Relaxed structures from a DFT study of a vacancy of Hf next to interstitial H in HfZrO4 (Pc); polar orthorhombic phase, Hf and Zr in alternate (001) planes

They can include metastable forms, forms that only their symmetry keeps from distorting, and reference structures, such as a clean host or a free molecule. Many lattices were held, and may come from another functional. Learned potentials proposed many of the starting structures, and made any amorphous part.

A supercell with the defect (1 H, 51 Hf, 208 O and 52 Zr atoms, charge -1), relaxed in r2SCAN:
312
Lattice="-5.2654 -15.1533 0.008 0.0231 5.0511 -15.2342 15.7886 0 5.0542" pbc="T T T"
O -1.209 -4.851 -13.966
O 1.451 -0.215 -13.962
O -1.181 0.172 -13.964
O -3.748 -10.376 -13.867
O 0.692 -7.932 -13.42
O -1.968 -7.23 -13.45
O 0.702 -2.895 -13.413
O -1.93 -2.165 -13.402
O 0.707 2.147 -13.396
O 3.383 2.854 -13.408
Zr -2.761 -8.981 -12.697
Zr 2.488 -8.92 -12.699
Zr -0.16 -6.245 -12.692
Zr 2.487 -3.87 -12.699
Zr -2.779 -3.849 -12.67
Zr -0.131 -1.181 -12.69
Zr 5.131 -1.184 -12.715
Zr 2.489 1.195 -12.705
Zr 5.124 3.849 -12.704
O -4.018 -10.3 -11.367
O 1.238 -10.292 -11.412
O -1.384 -9.923 -11.405
O 3.849 -9.91 -11.417
O 1.23 -5.247 -11.417
O 6.474 -5.23 -11.401
O -1.404 -4.867 -11.408
O 3.86 -4.857 -11.416
O 1.242 -0.195 -11.412
O 6.514 -0.204 -11.421
O 3.884 0.19 -11.426
O 9.144 0.176 -11.425
O 11.712 4.907 -11.432
O 1.926 -7.907 -10.868
O 7.311 -7.898 -10.875
O -0.711 -7.249 -10.873
O 4.578 -7.237 -10.882
O 1.927 -2.862 -10.869
O 7.208 -2.891 -10.851
O 9.785 -2.255 -10.922
O -0.712 -2.199 -10.862
O 4.56 -2.182 -10.877
O 7.189 2.186 -10.88
O 12.445 2.209 -10.899
O 4.567 2.861 -10.858
O 9.811 2.859 -10.878
O -3.334 -7.908 -10.848
O 1.943 2.178 -10.85
Hf 0.189 -8.933 -10.155
Hf 5.451 -8.929 -10.166
Hf 2.821 -6.223 -10.163
Hf 0.187 -3.883 -10.158
Hf 5.422 -3.857 -10.165
Hf 10.719 -3.879 -10.166
Hf 2.815 -1.163 -10.171
Hf 8.083 -1.17 -10.172
Hf 13.358 -1.158 -10.172
Hf 0.186 1.193 -10.174
Hf 5.455 1.17 -10.171
Hf 10.733 1.186 -10.176
Hf 8.081 3.879 -10.174
Hf 13.382 3.913 -10.167
Hf -2.448 -11.275 -10.147
Hf -2.449 -6.233 -10.143
Hf 7.962 -6.181 -10.068
O -3.821 -10.287 -8.866
O 1.436 -10.294 -8.891
O 6.656 -10.307 -8.912
O -1.192 -9.906 -8.884
O 4.065 -9.897 -8.904
O 9.239 -9.934 -8.864
H 10.666 -8.488 -8.863
O 11.929 -5.255 -8.891
O 1.441 -5.249 -8.894
O 6.666 -5.21 -8.876
O -1.19 -4.863 -8.888
O 4.066 -4.863 -8.893
O 9.295 -4.818 -8.889
O 1.433 -0.195 -8.91
O 6.703 -0.192 -8.903
O 11.97 -0.187 -8.904
O 4.069 0.189 -8.906
O 9.336 0.191 -8.913
O 6.012 -7.897 -8.393
O 3.34 -7.223 -8.352
O 8.64 -7.197 -8.383
O 11.222 -2.884 -8.358
O 3.33 -2.164 -8.35
O 0.696 2.165 -8.352
O 13.887 2.845 -8.368
O 8.595 2.893 -8.351
O 0.704 -7.936 -8.34
O -1.929 -7.215 -8.332
O 0.7 -2.896 -8.348
O 5.958 -2.874 -8.347
O 8.596 -2.143 -8.349
O 5.967 2.159 -8.347
O 11.226 2.159 -8.349
O 3.34 2.891 -8.345
O 11.166 -8.007 -8.17
Zr 7.79 -8.961 -7.676
Zr 15.663 3.936 -7.708
Zr -0.146 -11.287 -7.616
Zr 5.122 -11.284 -7.63
Zr -2.776 -8.918 -7.596
Zr 2.485 -8.922 -7.615
Zr -0.143 -6.232 -7.606
Zr 5.104 -6.246 -7.603
Zr 10.348 -6.174 -7.594
Zr 2.482 -3.867 -7.618
Zr 7.742 -3.821 -7.602
Zr -0.148 -1.186 -7.64
Zr 5.115 -1.172 -7.623
Zr 10.392 -1.166 -7.629
Zr 2.487 1.18 -7.644
Zr 7.754 1.187 -7.627
Zr 13.032 1.194 -7.633
O 6.524 -10.294 -6.36
O 1.247 -0.206 -6.379
O 14.402 0.188 -6.359
O -4.037 -10.286 -6.314
O 1.239 -10.292 -6.335
O -1.399 -9.925 -6.322
O 3.877 -9.914 -6.344
O 9.157 -9.883 -6.328
O 1.229 -5.237 -6.325
O 6.491 -5.234 -6.338
O 11.755 -5.224 -6.336
O -1.4 -4.863 -6.33
O 3.859 -4.866 -6.336
O 9.12 -4.855 -6.341
O 6.504 -0.191 -6.342
O 11.765 -0.193 -6.343
O 3.873 0.191 -6.346
O 9.138 0.195 -6.349
O -3.339 -12.957 -5.853
O -0.703 -12.298 -5.789
O -3.345 -7.907 -5.774
O 1.916 -7.91 -5.788
O 7.183 -7.904 -5.807
O 4.543 -7.254 -5.8
O -0.716 -7.25 -5.786
O 9.815 -7.209 -5.769
O 1.923 -2.866 -5.792
O 7.182 -2.852 -5.787
O 12.441 -2.851 -5.803
O -0.71 -2.2 -5.82
O 4.557 -2.198 -5.806
O 9.808 -2.194 -5.808
O 7.186 2.189 -5.794
O 12.45 2.193 -5.798
O 9.819 2.862 -5.798
O 15.084 2.871 -5.813
Hf -2.446 -11.308 -5.069
Hf 2.82 -11.274 -5.081
Hf 8.109 -11.273 -5.099
Hf 0.181 -8.934 -5.073
Hf 5.469 -8.935 -5.094
Hf 10.723 -8.919 -5.097
Hf -2.448 -6.215 -5.071
Hf 2.806 -6.219 -5.071
Hf 8.067 -6.236 -5.079
Hf 0.182 -3.857 -5.052
Hf 5.439 -3.882 -5.076
Hf 10.709 -3.867 -5.074
Hf 2.821 -1.182 -5.099
Hf 8.085 -1.162 -5.084
Hf 13.348 -1.162 -5.1
Hf 0.19 1.15 -5.135
Hf 5.447 1.169 -5.081
Hf 10.72 1.18 -5.092
O 1.422 -0.188 -3.89
O -3.814 -10.286 -3.805
O 1.427 -10.299 -3.815
O 6.698 -10.295 -3.827
O -1.202 -9.91 -3.803
O 4.066 -9.911 -3.823
O 9.334 -9.904 -3.813
O 1.435 -5.238 -3.804
O 6.691 -5.239 -3.815
O 11.962 -5.235 -3.824
O -1.195 -4.87 -3.814
O 4.063 -4.868 -3.819
O 9.323 -4.855 -3.821
O 6.697 -0.187 -3.821
O 11.962 -0.188 -3.828
O 4.056 0.178 -3.823
O 9.328 0.192 -3.827
O 14.59 0.195 -3.85
O -4.496 -12.982 -3.412
O 0.697 -12.993 -3.261
O -1.918 -12.291 -3.278
O 3.326 -12.264 -3.263
O 8.59 -12.262 -3.277
O 0.691 -7.939 -3.26
O 5.961 -7.939 -3.277
O 11.226 -7.932 -3.267
O -1.937 -7.198 -3.257
O 3.324 -7.221 -3.263
O 8.583 -7.213 -3.26
O 5.959 -2.883 -3.27
O 11.22 -2.882 -3.273
O 3.332 -2.169 -3.283
O 8.592 -2.162 -3.275
O 13.85 -2.167 -3.295
O 11.218 2.164 -3.27
O 0.693 -2.879 -3.242
Zr 10.376 -6.233 -2.551
Zr 13.017 -3.866 -2.55
Zr 2.425 1.1 -2.57
Zr 13.013 1.19 -2.558
Zr -0.18 -11.302 -2.542
Zr 5.116 -11.28 -2.542
Zr 10.384 -11.282 -2.549
Zr -2.773 -8.891 -2.53
Zr 2.477 -8.926 -2.543
Zr 7.748 -8.928 -2.544
Zr -0.148 -6.225 -2.532
Zr 5.112 -6.237 -2.54
Zr 7.745 -3.865 -2.544
Zr 2.466 -3.844 -2.52
Zr 5.107 -1.184 -2.534
Zr 10.381 -1.176 -2.545
Zr -0.142 -1.123 -2.459
Zr 7.745 1.186 -2.546
O 1.408 -0.33 -1.374
O 1.219 -10.303 -1.255
O 6.495 -10.295 -1.253
O 3.859 -9.912 -1.263
O 9.122 -9.913 -1.251
O 6.49 -5.237 -1.262
O 11.757 -5.243 -1.271
O -1.408 -4.864 -1.256
O 3.866 -4.87 -1.266
O 9.123 -4.86 -1.265
O 6.503 -0.192 -1.264
O 11.756 -0.181 -1.275
O 3.891 0.248 -1.252
O 9.124 0.195 -1.266
O 14.391 0.179 -1.307
O -1.391 -9.89 -1.248
O 1.229 -5.258 -1.249
O -3.61 -12.742 -0.88
O 7.184 -12.957 -0.708
O 1.873 -12.942 -0.72
O -0.838 -12.317 -0.711
O 4.531 -12.299 -0.716
O 9.805 -12.297 -0.743
O 1.913 -7.918 -0.707
O 7.173 -7.908 -0.722
O 4.547 -7.25 -0.708
O -0.723 -7.244 -0.704
O 9.807 -7.24 -0.721
O 1.943 -2.913 -0.658
O 7.174 -2.856 -0.72
O 12.434 -2.858 -0.738
O -0.71 -2.217 -0.691
O 4.539 -2.182 -0.731
O 9.805 -2.19 -0.724
Hf 0.164 -13.987 -0.008
Hf 5.448 -13.978 -0.004
Hf 2.803 -11.27 -0.009
Hf 8.101 -11.286 0.021
Hf -2.459 -11.201 0.019
Hf 0.184 -8.922 -0.003
Hf 5.453 -8.928 0.002
Hf 10.703 -8.921 -0.012
Hf 2.809 -6.218 -0.007
Hf 8.069 -6.226 -0.01
Hf 0.185 -3.877 0.019
Hf 5.429 -3.867 -0.014
Hf 10.709 -3.876 -0.015
Hf 8.073 -1.171 -0.011
Hf 13.358 -1.18 -0.018
Hf 2.765 -1.131 -0.012
O 11.955 -5.233 1.248
O 4.06 -4.872 1.249
O 11.953 -0.207 1.24
O 14.603 0.195 1.198
O -1.196 -14.973 1.268
O 1.413 -10.296 1.263
O 6.708 -10.299 1.277
O 4.056 -9.913 1.255
O 9.337 -9.892 1.277
O 6.687 -5.246 1.255
O 9.319 -4.865 1.25
O 6.686 -0.185 1.251
O 9.321 0.197 1.253
O 13.861 -2.202 1.74
O 5.959 -12.977 1.799
O 3.309 -12.264 1.81
O 8.665 -12.282 1.834
O 5.975 -7.955 1.826
O 11.227 -7.925 1.794
O 3.325 -7.226 1.813
O 8.577 -7.228 1.807
O 5.966 -2.894 1.801
O 11.202 -2.888 1.8
O 8.578 -2.161 1.805
Zr 7.772 -13.998 2.514
Zr 5.104 -11.29 2.523
Zr 10.502 -11.325 2.485
Zr 10.373 -6.23 2.519
Zr 7.743 -3.869 2.526
Zr 13.012 -3.846 2.525
Zr 10.374 -1.177 2.529
Zr 7.77 -8.948 2.559
O 14.245 0.028 3.672
O 11.775 -10.189 3.789
O 11.74 -5.247 3.812
O 9.131 -10.159 3.851
O 10.71 -12.536 4.243
O 12.428 -7.884 4.371
